Relaxed crystal structures

Cu3SbTe4 (I-42m), relaxed in r2SCAN:
{"group": "I-42m", "cell": {"a": 6.079, "c": 12.078}, "sites": [["Cu", "2a", 0, 0, 0], ["Cu", "4d", 0, 0.5, 0.25], ["Sb", "2b", 0, 0, 0.5], ["Te", "8i", 0.2302, 0.2302, 0.1358]]}

HgGaSbTe (R3m), relaxed in r2SCAN:
{"group": "R3m", "cell": {"a": 4.451, "c": 22.315}, "sites": [["Hg", "3a", 0, 0, 0], ["Ga", "3a", 0, 0, 0.4922], ["Sb", "3a", 0, 0, 0.1228], ["Te", "3a", 0, 0, 0.611]]}

CdAlSbTe (Pmm2), relaxed in r2SCAN:
{"group": "Pmm2", "cell": {"a": 4.43, "b": 4.523, "c": 6.427}, "sites": [["Cd", "1a", 0, 0, 0], ["Sb", "1b", 0, 0.5, 0.2458], ["Al", "1d", 0.5, 0.5, 0.4697], ["Te", "1c", 0.5, 0, 0.7114]]}
